Relaxed structures from a DFT study of the reaction OH* + CF3COOH → O2CCF3* + H2O (surface group's replacement) on hydroxylated α-Al2O3(0001), with 15.3 bridging OH per nm²

They can include metastable forms and reference structures, such as a clean host or a free molecule. Learned potentials proposed many of the starting structures, and made any amorphous part.

A slab (Al49C2F3H22O86), relaxed in r2SCAN+rVV10 with the first 35 atoms held:
162
Lattice="12.5758 0 0 -6.2879 10.891 0 0 0 25" pbc="T T F"
Al 0.001 0 6
Al 8.085 1.556 6
Al 3.594 3.112 6
Al -0.897 4.668 6
Al 7.187 6.224 6
Al 2.696 7.78 6
Al -1.796 9.335 6
O 11.002 0.59 6.137
O 1.299 1.069 6.137
O 3.871 1.453 6.137
O 6.511 2.146 6.137
O 9.383 2.625 6.137
O -0.621 3.009 6.137
O 2.019 3.702 6.137
O 4.892 4.181 6.137
O 7.464 4.565 6.137
O -2.472 5.258 6.137
O 0.401 5.737 6.137
O 2.972 6.121 6.137
O 5.612 6.814 6.137
O -4.091 7.293 6.137
O -1.519 7.677 6.137
O 1.121 8.369 6.137
O 3.994 8.848 6.137
O 6.565 9.233 6.137
O -3.37 9.925 6.137
O -0.498 10.404 6.137
O 2.074 10.789 6.137
Al 5.391 1.038 7.002
Al 0.899 2.594 7.002
Al 8.984 4.149 7.002
Al 4.492 5.705 7.002
Al 0.001 7.261 7.002
Al -4.491 8.817 7.002
Al 3.594 10.373 7.002
Al 2.696 0.519 7.281
Al 10.779 2.073 7.281
Al 6.289 3.63 7.282
Al 1.799 5.187 7.28
Al -2.696 6.744 7.28
Al 5.39 8.299 7.28
Al 0.899 9.855 7.282
O 4.277 0.065 8.28
O 6.789 0.558 8.28
O 9.597 0.934 8.279
O -0.216 1.622 8.28
O 2.298 2.115 8.278
O 5.108 2.488 8.279
O 7.87 3.177 8.282
O 10.382 3.673 8.28
O 0.617 4.045 8.277
O 3.378 4.732 8.28
O 5.891 5.225 8.276
O 8.701 5.599 8.28
O -1.115 6.289 8.28
O 1.398 6.781 8.279
O 4.207 7.155 8.277
O 6.968 7.846 8.275
O -3.091 8.338 8.277
O -0.286 8.71 8.282
O 2.478 9.4 8.281
O 4.991 9.895 8.277
O -4.776 10.269 8.277
Al -0.895 4.667 9.134
Al 7.184 6.224 9.148
Al 8.086 1.555 9.154
Al 3.598 3.109 9.153
Al 2.697 7.778 9.152
Al -1.798 9.336 9.156
Al 6.287 10.89 9.152
Al 5.389 1.036 9.615
Al 0.902 2.589 9.609
Al 8.98 4.151 9.615
Al 4.489 5.703 9.612
Al -0.001 7.264 9.609
Al -4.497 8.824 9.607
Al 3.59 10.373 9.613
O 8.287 7.187 10.446
O 8.362 0.122 10.466
O 11.184 0.478 10.467
O 1.113 0.962 10.465
O 3.87 1.674 10.464
O 6.696 2.033 10.469
O 9.201 2.522 10.469
O -0.626 3.228 10.453
O 2.205 3.588 10.466
O 4.707 4.074 10.467
O 7.465 4.788 10.467
O -2.284 5.157 10.483
O 0.214 5.63 10.47
O 2.97 6.343 10.463
O 5.794 6.698 10.462
O -1.521 7.885 10.476
O 1.304 8.255 10.469
O 3.806 8.741 10.464
O 6.561 9.457 10.459
O -3.182 9.813 10.46
O -0.683 10.293 10.47
Al 2.698 0.513 11.39
Al 10.778 2.068 11.397
Al 6.291 3.629 11.396
Al 1.811 5.183 11.391
Al -2.733 6.755 11.371
Al 5.391 8.294 11.387
Al 0.904 9.852 11.393
Al 12.554 0.018 11.724
Al 8.062 1.577 11.728
Al 3.575 3.127 11.725
Al -0.896 4.652 11.68
Al 7.162 6.239 11.72
Al 2.676 7.8 11.725
Al -1.816 9.35 11.735
O 6.936 0.441 12.608
O 9.605 1.112 12.575
O -0.424 1.542 12.622
O 2.444 1.998 12.606
O 5.114 2.653 12.57
O 7.661 3.099 12.629
O -2.033 3.581 12.606
O 0.629 4.21 12.558
O 3.173 4.652 12.625
O 6.04 5.112 12.61
O 8.712 5.802 12.589
O -1.243 6.22 12.639
O 1.542 6.668 12.606
H -0.499 6.863 12.604
O 4.215 7.319 12.564
O 6.761 7.766 12.612
O -2.948 8.216 12.567
H 7.507 8.389 12.633
O -0.27 8.864 12.57
O 2.274 9.32 12.626
O 5.137 9.779 12.604
O -4.768 10.432 12.565
O -2.22 10.872 12.63
H 4.819 0.598 12.658
H 0.332 2.151 12.651
H 8.41 3.717 12.671
H 3.928 5.264 12.655
H 3.03 9.931 12.655
H 7.31 0.168 13.449
H 2.815 1.721 13.447
H 5.508 9.504 13.445
H 9.773 1.351 13.486
H 5.285 2.896 13.479
H -1.686 3.326 13.465
H 0.8 4.385 13.483
H 6.417 4.851 13.454
H 8.781 6.178 13.476
H 1.905 6.392 13.45
H 4.394 7.549 13.476
H -2.862 8.002 13.504
H -0.115 9.109 13.482
H -4.598 10.657 13.479
H -1.389 5.921 13.829
O -1.436 5.549 14.943
O -3.186 6.948 15.158
C -2.404 6.1 15.572
F 9.346 4.345 16.907
C -2.594 5.532 16.997
F -1.426 5.324 17.614
F -3.332 6.338 17.757

A slab (Al49C2F3H22O86), relaxed in r2SCAN+rVV10 with the first 35 atoms held:
162
Lattice="12.5758 0 0 -6.2879 10.891 0 0 0 25" pbc="T T F"
Al 0.001 0 6
Al 8.085 1.556 6
Al 3.594 3.112 6
Al -0.897 4.668 6
Al 7.187 6.224 6
Al 2.696 7.78 6
Al -1.796 9.335 6
O 11.002 0.59 6.137
O 1.299 1.069 6.137
O 3.871 1.453 6.137
O 6.511 2.146 6.137
O 9.383 2.625 6.137
O -0.621 3.009 6.137
O 2.019 3.702 6.137
O 4.892 4.181 6.137
O 7.464 4.565 6.137
O -2.472 5.258 6.137
O 0.401 5.737 6.137
O 2.972 6.121 6.137
O 5.612 6.814 6.137
O -4.091 7.293 6.137
O -1.519 7.677 6.137
O 1.121 8.369 6.137
O 3.994 8.848 6.137
O 6.565 9.233 6.137
O -3.37 9.925 6.137
O -0.498 10.404 6.137
O 2.074 10.789 6.137
Al 5.391 1.038 7.002
Al 0.899 2.594 7.002
Al 8.984 4.149 7.002
Al 4.492 5.705 7.002
Al 0.001 7.261 7.002
Al -4.491 8.817 7.002
Al 3.594 10.373 7.002
Al 2.695 0.517 7.281
Al 10.779 2.074 7.282
Al 6.291 3.63 7.28
Al 1.796 5.188 7.278
Al -2.695 6.743 7.281
Al 5.391 8.299 7.282
Al 0.9 9.855 7.281
O 4.276 0.065 8.279
O 6.79 0.559 8.279
O 9.599 0.932 8.279
O -0.214 1.622 8.283
O 2.298 2.118 8.28
O 5.108 2.488 8.275
O 7.868 3.176 8.281
O 10.383 3.669 8.277
O 0.617 4.045 8.282
O 3.375 4.733 8.278
O 5.889 5.226 8.278
O 8.699 5.599 8.279
O -1.115 6.29 8.278
O 1.4 6.783 8.278
O 4.206 7.155 8.278
O 6.971 7.844 8.28
O -3.093 8.338 8.277
O -0.284 8.712 8.279
O 2.479 9.401 8.28
O 4.993 9.894 8.279
O -4.775 10.269 8.279
Al 3.599 3.113 9.131
Al -0.903 4.667 9.148
Al 8.088 1.555 9.156
Al 7.189 6.222 9.156
Al 2.696 7.782 9.151
Al -1.799 9.334 9.154
Al -6.286 10.888 9.155
Al 5.397 1.03 9.61
Al 0.896 2.592 9.614
Al 8.976 4.149 9.617
Al 4.497 5.707 9.603
Al -0.007 7.273 9.606
Al -4.495 8.814 9.614
Al 3.592 10.374 9.616
O 8.361 0.121 10.464
O 11.188 0.479 10.47
O 1.116 0.966 10.471
O 3.865 1.663 10.452
O 6.691 2.033 10.47
O 9.201 2.519 10.466
O -0.615 3.236 10.471
O 2.207 3.596 10.482
O 4.699 4.068 10.461
O 7.455 4.787 10.466
O -2.287 5.142 10.468
O 0.207 5.637 10.453
O 2.973 6.334 10.465
O 5.795 6.705 10.46
O 8.299 7.183 10.466
O -1.523 7.898 10.464
O 1.309 8.255 10.465
O 3.809 8.739 10.467
O 6.565 9.457 10.466
O -3.188 9.81 10.468
O -0.683 10.294 10.465
Al 1.767 5.208 11.34
Al 2.691 0.502 11.395
Al 10.782 2.073 11.398
Al 6.295 3.623 11.414
Al -2.695 6.737 11.395
Al 5.397 8.295 11.396
Al 0.902 9.853 11.395
Al 12.551 0.018 11.73
Al 8.064 1.579 11.729
Al 3.599 3.068 11.673
Al -0.916 4.684 11.724
Al 7.165 6.238 11.729
Al 2.683 7.807 11.728
Al -1.815 9.352 11.726
H 4.077 5.271 12.514
O 6.929 0.445 12.597
O 9.605 1.102 12.57
O -0.42 1.54 12.631
O 2.459 2.02 12.618
O 5.105 2.673 12.589
O 7.661 3.099 12.621
O -2.031 3.557 12.615
O 0.656 4.243 12.581
O 3.279 4.683 12.581
O 5.998 5.127 12.569
O 8.705 5.761 12.564
O -1.314 6.207 12.622
O 1.565 6.658 12.589
H -0.576 6.839 12.641
O 4.218 7.318 12.573
O 6.764 7.761 12.624
O -2.947 8.222 12.604
O -0.276 8.874 12.57
O 2.27 9.32 12.628
O 5.137 9.776 12.606
O -4.768 10.443 12.573
O -2.221 10.877 12.622
H 4.821 0.599 12.664
H 0.336 2.148 12.668
H 8.398 3.729 12.665
H 7.52 8.371 12.658
H 3.018 9.939 12.665
H 2.854 1.732 13.446
H 7.267 0.2 13.462
H 9.767 1.339 13.483
H 5.187 2.993 13.497
H -1.667 3.28 13.458
H 0.73 4.554 13.486
H 6.146 4.911 13.495
H 8.862 5.965 13.486
H 1.813 6.486 13.503
H 4.37 7.548 13.492
H -2.593 7.951 13.454
H -0.109 9.121 13.48
H 5.488 9.504 13.457
H -4.601 10.675 13.486
H 3.011 4.726 13.65
O 2.816 5.087 14.902
O 4.918 4.307 15.127
C 3.975 5.028 15.435
F 4.439 7.288 15.902
C 4.194 6.102 16.529
F 5.239 5.84 17.308
F 3.121 6.278 17.305

A slab (Al49C2F3H22O86), relaxed in r2SCAN+rVV10 with the first 35 atoms held:
162
Lattice="12.5758 0 0 -6.2879 10.891 0 0 0 25" pbc="T T F"
Al 0.001 0 6
Al 8.085 1.556 6
Al 3.594 3.112 6
Al -0.897 4.668 6
Al 7.187 6.224 6
Al 2.696 7.78 6
Al -1.796 9.335 6
O 11.002 0.59 6.137
O 1.299 1.069 6.137
O 3.871 1.453 6.137
O 6.511 2.146 6.137
O 9.383 2.625 6.137
O -0.621 3.009 6.137
O 2.019 3.702 6.137
O 4.892 4.181 6.137
O 7.464 4.565 6.137
O -2.472 5.258 6.137
O 0.401 5.737 6.137
O 2.972 6.121 6.137
O 5.612 6.814 6.137
O -4.091 7.293 6.137
O -1.519 7.677 6.137
O 1.121 8.369 6.137
O 3.994 8.848 6.137
O 6.565 9.233 6.137
O -3.37 9.925 6.137
O -0.498 10.404 6.137
O 2.074 10.788 6.137
Al 5.39 1.038 7.002
Al 0.899 2.594 7.002
Al 8.984 4.149 7.002
Al 4.492 5.705 7.002
Al 0.001 7.261 7.002
Al -4.49 8.817 7.002
Al 3.594 10.373 7.002
Al 2.695 0.518 7.281
Al 10.78 2.074 7.282
Al 6.291 3.631 7.28
Al 1.795 5.188 7.28
Al -2.694 6.743 7.28
Al 5.39 8.299 7.283
Al 0.899 9.854 7.281
O 4.276 0.066 8.28
O 6.789 0.559 8.278
O 9.599 0.932 8.279
O -0.214 1.621 8.282
O 2.298 2.118 8.279
O 5.108 2.49 8.277
O 7.869 3.176 8.281
O 10.382 3.669 8.276
O 0.616 4.044 8.28
O 3.377 4.733 8.28
O 5.889 5.225 8.279
O 8.698 5.6 8.277
O -1.116 6.29 8.275
O 1.401 6.782 8.278
O 4.206 7.154 8.283
O 6.969 7.844 8.281
O -3.094 8.339 8.277
O -0.284 8.713 8.277
O 2.48 9.4 8.28
O 4.993 9.893 8.28
O -4.775 10.269 8.279
Al 3.597 3.111 9.134
Al -0.901 4.668 9.148
Al 0.002 -0.001 9.154
Al 8.089 1.553 9.153
Al 7.189 6.222 9.152
Al 2.693 7.781 9.156
Al -1.798 9.334 9.152
Al 5.394 1.033 9.609
Al 0.895 2.595 9.616
Al 8.98 4.147 9.613
Al 4.49 5.708 9.609
Al -0.006 7.268 9.608
Al -4.495 8.817 9.613
Al 3.593 10.37 9.615
O 0.203 5.631 10.446
O 8.361 0.118 10.464
O 11.187 0.477 10.47
O 1.116 0.967 10.469
O 3.866 1.672 10.453
O 6.696 2.032 10.466
O 9.199 2.518 10.466
O -0.62 3.232 10.466
O 2.207 3.6 10.482
O 4.705 4.074 10.469
O 7.461 4.787 10.463
O -2.291 5.142 10.462
O 2.97 6.329 10.477
O 5.795 6.699 10.469
O 8.298 7.186 10.464
O -1.524 7.901 10.46
O 1.309 8.257 10.461
O 3.808 8.737 10.47
O 6.565 9.457 10.466
O -3.188 9.813 10.467
O -0.683 10.297 10.465
Al 2.694 0.512 11.396
Al 10.782 2.073 11.395
Al 6.303 3.627 11.392
Al 1.758 5.198 11.371
Al -2.694 6.738 11.387
Al 5.395 8.297 11.392
Al 0.901 9.848 11.391
Al 12.553 0.022 11.729
Al 8.066 1.571 11.725
Al 3.595 3.097 11.681
Al -0.922 4.683 11.721
Al 7.167 6.244 11.725
Al 2.675 7.794 11.736
Al -1.819 9.352 11.724
O 6.936 0.442 12.606
H 4.825 0.593 12.649
O 9.606 1.098 12.57
O -0.423 1.543 12.628
O 2.459 2.024 12.608
O 5.12 2.655 12.558
O 7.664 3.095 12.625
O -2.044 3.556 12.609
O 0.629 4.243 12.585
O 3.248 4.665 12.638
O 6.032 5.113 12.604
H 3.992 5.307 12.599
O 8.706 5.763 12.564
O -1.324 6.21 12.612
O 1.542 6.66 12.568
H -0.578 6.833 12.634
O 4.221 7.309 12.57
O 6.765 7.764 12.626
O -2.948 8.222 12.604
O -0.277 8.876 12.565
O 2.271 9.315 12.63
O 5.14 9.776 12.608
O -4.767 10.447 12.574
O -2.221 10.877 12.622
H 0.325 2.163 12.666
H 8.418 3.708 12.655
H 7.521 8.374 12.655
H 3.022 9.933 12.659
H 7.306 0.166 13.448
H -2.577 7.946 13.445
H 5.513 9.502 13.449
H 9.774 1.343 13.479
H 2.813 1.764 13.462
H 5.291 2.83 13.483
H -1.667 3.293 13.452
H 0.705 4.607 13.477
H 6.391 4.838 13.452
H 8.885 5.992 13.475
H 1.625 6.443 13.504
H 4.377 7.552 13.483
H -0.109 9.106 13.479
H -4.598 10.683 13.486
H 3.116 4.373 13.835
O 3.094 4.024 14.956
O 1.284 5.348 15.161
C 2.118 4.559 15.589
F 1.822 2.754 17.097
C 2.042 4.082 17.059
F 3.196 4.325 17.7
F 1.06 4.682 17.726

A slab (Al49C2F3H20O85), relaxed in r2SCAN+rVV10 with the first 35 atoms held:
159
Lattice="12.5758 0 0 -6.2879 10.891 0 0 0 25" pbc="T T F"
Al 0.001 0 6
Al 8.085 1.556 6
Al 3.594 3.112 6
Al -0.897 4.668 6
Al 7.187 6.224 6
Al 2.696 7.78 6
Al -1.796 9.335 6
O 11.002 0.59 6.137
O 1.299 1.069 6.137
O 3.871 1.453 6.137
O 6.511 2.146 6.137
O 9.383 2.625 6.137
O -0.621 3.009 6.137
O 2.019 3.702 6.137
O 4.892 4.181 6.137
O 7.464 4.565 6.137
O -2.472 5.258 6.137
O 0.401 5.737 6.137
O 2.972 6.121 6.137
O 5.612 6.814 6.137
O -4.091 7.293 6.137
O -1.519 7.677 6.137
O 1.121 8.369 6.137
O 3.994 8.848 6.137
O 6.565 9.233 6.137
O -3.37 9.925 6.137
O -0.498 10.404 6.137
O 2.074 10.789 6.137
Al 5.391 1.038 7.002
Al 0.899 2.594 7.002
Al 8.984 4.149 7.002
Al 4.492 5.705 7.002
Al 0.001 7.261 7.002
Al -4.491 8.817 7.002
Al 3.594 10.373 7.002
Al 2.695 0.518 7.284
Al 10.78 2.072 7.281
Al 6.291 3.63 7.281
Al 1.798 5.187 7.28
Al -2.696 6.744 7.277
Al 5.389 8.299 7.283
Al 0.901 9.855 7.279
O 4.276 0.07 8.28
O 6.789 0.559 8.275
O 9.6 0.932 8.277
O -0.213 1.622 8.282
O 2.297 2.124 8.296
O 5.11 2.494 8.286
O 7.871 3.175 8.278
O 10.382 3.668 8.273
O 0.622 4.044 8.29
O 3.377 4.724 8.289
O 5.885 5.219 8.285
O 8.697 5.598 8.273
O -1.12 6.291 8.268
O 1.401 6.781 8.275
O 4.204 7.15 8.28
O 6.97 7.844 8.276
O -3.092 8.341 8.273
O -0.285 8.714 8.275
O 2.479 9.4 8.275
O 4.993 9.893 8.277
O -4.774 10.271 8.278
Al -0.908 4.668 9.139
Al 7.187 6.223 9.147
Al -1.8 9.337 9.149
Al 8.091 1.55 9.152
Al 3.604 3.109 9.158
Al 2.694 7.783 9.156
Al -6.287 10.889 9.159
Al 5.399 1.034 9.614
Al 0.896 2.592 9.622
Al 8.975 4.143 9.609
Al 4.494 5.705 9.616
Al -0.008 7.281 9.594
Al -4.495 8.817 9.61
Al 3.596 10.365 9.615
O 0.173 5.638 10.422
O 8.365 0.116 10.459
O 11.189 0.475 10.467
O 1.115 0.966 10.471
O 3.866 1.675 10.458
O 6.705 2.035 10.458
O 9.201 2.516 10.465
O -0.623 3.232 10.464
O 2.217 3.613 10.541
O 4.682 4.084 10.519
O 7.462 4.787 10.457
O -2.298 5.139 10.46
O 2.968 6.3 10.47
O 5.804 6.702 10.458
O 8.31 7.184 10.45
O -1.521 7.901 10.454
O 1.316 8.243 10.452
O 3.809 8.727 10.456
O 6.566 9.458 10.46
O -3.182 9.81 10.461
O -0.675 10.295 10.464
Al 1.7 5.222 11.302
Al 2.694 0.5 11.386
Al 10.781 2.063 11.393
Al 6.305 3.638 11.392
Al -2.689 6.742 11.38
Al 5.398 8.297 11.407
Al 0.922 9.833 11.385
Al 12.552 0.007 11.74
Al 8.065 1.571 11.723
Al 3.609 3.08 11.741
Al -0.948 4.675 11.714
Al 7.189 6.254 11.711
Al 2.72 7.769 11.743
Al -1.804 9.348 11.719
O 5.163 2.619 12.53
O 1.577 6.621 12.533
O 6.949 0.429 12.611
H 4.837 0.58 12.638
O 9.604 1.099 12.567
O -0.422 1.538 12.629
O 2.459 1.976 12.609
O 7.66 3.1 12.624
O -2.049 3.547 12.614
O 0.616 4.244 12.554
O 6.025 5.149 12.573
O 8.719 5.761 12.558
O -1.316 6.208 12.607
H -0.571 6.833 12.618
O 4.254 7.364 12.602
O 6.798 7.772 12.601
O -2.936 8.221 12.598
H 7.544 8.393 12.628
O -0.264 8.86 12.559
O 2.282 9.296 12.612
O 5.119 9.775 12.585
O -4.762 10.427 12.562
O -2.211 10.866 12.62
H 0.332 2.15 12.661
H 8.414 3.712 12.667
H 4.547 6.446 12.688
H 3.046 9.895 12.66
O 3.256 4.492 13.002
H 7.349 0.14 13.435
H 2.823 1.66 13.439
H 5.449 2.683 13.439
H -1.657 3.273 13.447
H 0.709 4.608 13.441
H -2.567 7.944 13.44
H 5.351 9.416 13.445
H 9.776 1.333 13.478
H 6.297 4.907 13.46
H 8.873 6.01 13.469
H 1.716 6.389 13.463
H -0.088 9.1 13.469
H -4.594 10.62 13.483
C 2.992 4.599 14.246
O 2.098 5.255 14.763
F 3.746 2.484 15.127
F 5.212 4.081 15.084
C 3.897 3.824 15.26
F 3.597 4.135 16.509

A slab (Al49C2F3H20O85), relaxed in r2SCAN+rVV10 with the first 35 atoms held:
159
Lattice="12.5758 0 0 -6.2879 10.891 0 0 0 25" pbc="T T F"
Al 0.001 0 6
Al 8.085 1.556 6
Al 3.594 3.112 6
Al -0.897 4.668 6
Al 7.187 6.224 6
Al 2.696 7.78 6
Al -1.796 9.335 6
O 11.002 0.59 6.137
O 1.299 1.069 6.137
O 3.871 1.453 6.137
O 6.511 2.146 6.137
O 9.383 2.625 6.137
O -0.621 3.009 6.137
O 2.019 3.702 6.137
O 4.892 4.181 6.137
O 7.464 4.565 6.137
O -2.472 5.258 6.137
O 0.401 5.737 6.137
O 2.972 6.121 6.137
O 5.612 6.814 6.137
O -4.091 7.293 6.137
O -1.519 7.677 6.137
O 1.121 8.369 6.137
O 3.994 8.848 6.137
O 6.565 9.233 6.137
O -3.37 9.925 6.137
O -0.498 10.404 6.137
O 2.074 10.789 6.137
Al 5.391 1.038 7.002
Al 0.899 2.594 7.002
Al 8.984 4.149 7.002
Al 4.492 5.705 7.002
Al 0.001 7.261 7.002
Al -4.491 8.817 7.002
Al 3.594 10.373 7.002
Al 2.696 0.517 7.278
Al 10.778 2.075 7.279
Al 6.29 3.632 7.281
Al 1.797 5.188 7.28
Al -2.695 6.743 7.281
Al 5.391 8.299 7.284
Al 0.899 9.857 7.281
O 4.278 0.067 8.278
O 6.791 0.562 8.278
O 9.599 0.934 8.278
O -0.216 1.619 8.28
O 2.299 2.109 8.268
O 5.11 2.489 8.276
O 7.871 3.179 8.28
O 10.383 3.671 8.275
O 0.616 4.046 8.278
O 3.373 4.735 8.289
O 5.889 5.227 8.275
O 8.7 5.601 8.277
O -1.11 6.29 8.281
O 1.401 6.788 8.284
O 4.199 7.151 8.291
O 6.969 7.845 8.276
O -3.09 8.34 8.275
O -0.278 8.713 8.284
O 2.472 9.402 8.285
O 4.989 9.893 8.277
O -4.776 10.267 8.277
Al 3.601 3.099 9.142
Al -0.9 4.664 9.147
Al 8.089 1.559 9.154
Al 7.186 6.224 9.151
Al 2.691 7.789 9.161
Al -1.796 9.338 9.151
Al 6.288 10.882 9.155
Al 5.397 1.039 9.614
Al 0.886 2.571 9.595
Al 8.982 4.155 9.613
Al 4.49 5.709 9.618
Al -0.003 7.273 9.612
Al -4.494 8.821 9.611
Al 3.592 10.379 9.616
O 2.213 3.549 10.431
O 8.361 0.13 10.462
O 11.189 0.484 10.467
O 1.114 0.959 10.462
O 3.88 1.675 10.464
O 6.699 2.042 10.468
O 9.206 2.528 10.467
O -0.612 3.244 10.459
O 4.706 4.076 10.463
O 7.464 4.792 10.46
O -2.278 5.152 10.46
O 0.235 5.652 10.472
O 2.926 6.341 10.502
O 5.799 6.704 10.456
O 8.3 7.19 10.458
O -1.522 7.906 10.459
O 1.3 8.242 10.515
O 3.804 8.74 10.454
O 6.562 9.457 10.46
O -3.184 9.818 10.462
O -0.678 10.302 10.465
Al 1.811 5.092 11.284
Al 2.698 0.522 11.388
Al 10.793 2.086 11.394
Al 6.298 3.638 11.394
Al -2.7 6.75 11.382
Al 5.4 8.299 11.402
Al 0.904 9.87 11.4
Al 12.555 0.019 11.73
Al 8.072 1.589 11.727
Al 3.592 3.131 11.722
Al -0.915 4.712 11.724
Al 7.165 6.25 11.723
Al 2.7 7.824 11.747
Al -1.818 9.364 11.72
O 0.656 4.297 12.522
O 4.244 7.325 12.511
O 6.938 0.462 12.609
O 9.615 1.12 12.569
O -0.409 1.552 12.621
O 2.441 2.02 12.596
H 0.361 2.143 12.642
O 5.117 2.669 12.578
O 7.666 3.108 12.627
O -2.019 3.573 12.612
O 3.137 4.683 12.567
O 6.033 5.121 12.594
H 3.875 5.316 12.61
O 8.708 5.769 12.558
O -1.33 6.233 12.606
O 6.78 7.773 12.617
O -2.947 8.235 12.602
H 7.535 8.383 12.642
O -0.276 8.893 12.567
O 2.288 9.362 12.609
O 5.132 9.788 12.595
H 3.041 9.976 12.642
O -4.76 10.445 12.56
O -2.219 10.886 12.624
H 4.823 0.607 12.652
H 8.409 3.734 12.656
H -0.624 6.896 12.651
O 1.615 6.871 13.04
H 7.309 0.184 13.45
H 2.791 1.746 13.446
H 0.872 4.488 13.433
H -2.584 7.962 13.448
H 9.781 1.352 13.482
H 5.293 2.907 13.487
H -1.644 3.304 13.454
H 6.372 4.874 13.457
H 8.884 6.005 13.469
H 4.25 7.411 13.473
H -0.151 9.126 13.487
H 5.426 9.49 13.459
H -4.585 10.64 13.48
C 1.928 6.939 14.289
O 2.981 7.241 14.816
F 0.259 5.377 15.085
F -0.275 7.487 15.086
C 0.752 6.626 15.264
F 1.128 6.718 16.532

A slab (Al49C2F3H20O85), relaxed in r2SCAN+rVV10 with the first 35 atoms held:
159
Lattice="12.5758 0 0 -6.2879 10.891 0 0 0 25" pbc="T T F"
Al 0.001 0 6
Al 8.085 1.556 6
Al 3.594 3.112 6
Al -0.897 4.668 6
Al 7.187 6.224 6
Al 2.696 7.78 6
Al -1.796 9.335 6
O 11.002 0.59 6.137
O 1.299 1.069 6.137
O 3.871 1.453 6.137
O 6.511 2.146 6.137
O 9.383 2.625 6.137
O -0.621 3.009 6.137
O 2.019 3.702 6.137
O 4.892 4.181 6.137
O 7.464 4.565 6.137
O -2.472 5.258 6.137
O 0.401 5.737 6.137
O 2.972 6.121 6.137
O 5.612 6.814 6.137
O -4.091 7.293 6.137
O -1.519 7.677 6.137
O 1.121 8.369 6.137
O 3.994 8.848 6.137
O 6.565 9.233 6.137
O -3.37 9.925 6.137
O -0.498 10.404 6.137
O 2.074 10.788 6.137
Al 5.39 1.038 7.002
Al 0.899 2.594 7.002
Al 8.984 4.149 7.002
Al 4.492 5.705 7.002
Al 0.001 7.261 7.002
Al -4.49 8.817 7.002
Al 3.594 10.373 7.002
Al 2.696 0.518 7.279
Al 10.779 2.075 7.279
Al 6.29 3.632 7.281
Al 1.797 5.187 7.281
Al -2.694 6.742 7.281
Al 5.391 8.299 7.283
Al 0.899 9.856 7.281
O 4.278 0.065 8.278
O 6.79 0.561 8.277
O 9.599 0.934 8.277
O -0.215 1.62 8.278
O 2.299 2.111 8.27
O 5.108 2.489 8.276
O 7.869 3.178 8.28
O 10.382 3.671 8.274
O 0.615 4.047 8.277
O 3.373 4.738 8.29
O 5.888 5.227 8.275
O 8.7 5.601 8.277
O -1.11 6.29 8.281
O 1.402 6.786 8.285
O 4.199 7.151 8.293
O 6.969 7.845 8.278
O -3.09 8.339 8.276
O -0.278 8.712 8.284
O 2.474 9.402 8.286
O 4.991 9.894 8.277
O -4.774 10.267 8.276
Al 3.598 3.103 9.146
Al -0.899 4.665 9.149
Al 7.185 6.222 9.149
Al 8.088 1.558 9.152
Al 2.691 7.786 9.16
Al -1.795 9.336 9.15
Al -6.285 10.886 9.152
Al 5.393 1.038 9.612
Al 0.89 2.58 9.601
Al 8.983 4.153 9.612
Al 4.484 5.707 9.62
Al -0.001 7.268 9.613
Al -4.491 8.82 9.609
Al 3.594 10.381 9.612
O 2.211 3.563 10.44
O 8.361 0.129 10.458
O 11.188 0.484 10.465
O 1.115 0.961 10.46
O 3.877 1.674 10.462
O 6.697 2.038 10.467
O 9.201 2.526 10.466
O -0.619 3.241 10.453
O 4.708 4.075 10.462
O 7.463 4.79 10.46
O -2.28 5.151 10.46
O 0.232 5.652 10.474
O 2.937 6.347 10.519
O 5.798 6.702 10.46
O 8.297 7.188 10.459
O -1.521 7.903 10.461
O 1.305 8.244 10.507
O 3.813 8.741 10.456
O 6.567 9.459 10.458
O -3.183 9.816 10.462
O -0.679 10.299 10.465
Al 1.8 5.106 11.34
Al 2.7 0.519 11.391
Al 10.788 2.087 11.392
Al 6.295 3.633 11.39
Al -2.703 6.744 11.381
Al 5.41 8.304 11.383
Al 0.901 9.865 11.389
Al -0.018 0.03 11.725
Al 8.067 1.583 11.725
Al 3.587 3.126 11.721
Al -0.91 4.704 11.725
Al 7.164 6.245 11.723
Al 2.713 7.835 11.739
Al -1.818 9.358 11.719
O 0.636 4.266 12.536
O 4.249 7.323 12.535
O 6.936 0.45 12.608
O 9.61 1.112 12.568
O -0.416 1.555 12.619
O 2.443 2.009 12.59
O 5.119 2.661 12.571
O 7.665 3.103 12.626
O -2.032 3.572 12.608
O 3.158 4.667 12.579
O 6.037 5.116 12.603
H 3.901 5.292 12.61
O 8.706 5.766 12.558
O -1.333 6.231 12.614
H -0.647 6.915 12.631
O 6.773 7.77 12.62
O -2.954 8.232 12.596
H 7.53 8.38 12.648
O -0.277 8.873 12.574
O 2.292 9.365 12.589
O 5.139 9.787 12.593
H 3.033 9.994 12.628
O -4.765 10.441 12.564
O -2.217 10.876 12.625
H 4.82 0.604 12.655
H 0.336 2.171 12.654
H 8.416 3.72 12.651
O 1.645 6.8 12.926
H 7.309 0.172 13.449
H -1.645 3.309 13.447
H 6.408 4.842 13.445
H -2.604 7.963 13.448
H 5.474 9.515 13.45
H 9.776 1.359 13.478
H 2.772 1.762 13.457
H 5.285 2.9 13.482
H 0.796 4.572 13.451
H 8.892 5.989 13.47
H 4.431 7.501 13.456
H -0.142 9.164 13.477
H -4.593 10.669 13.477
C 1.529 6.603 14.191
O 1.073 5.615 14.738
F 3.19 8.223 14.967
F 1.092 8.791 15.116
C 1.95 7.746 15.179
F 1.919 7.302 16.431
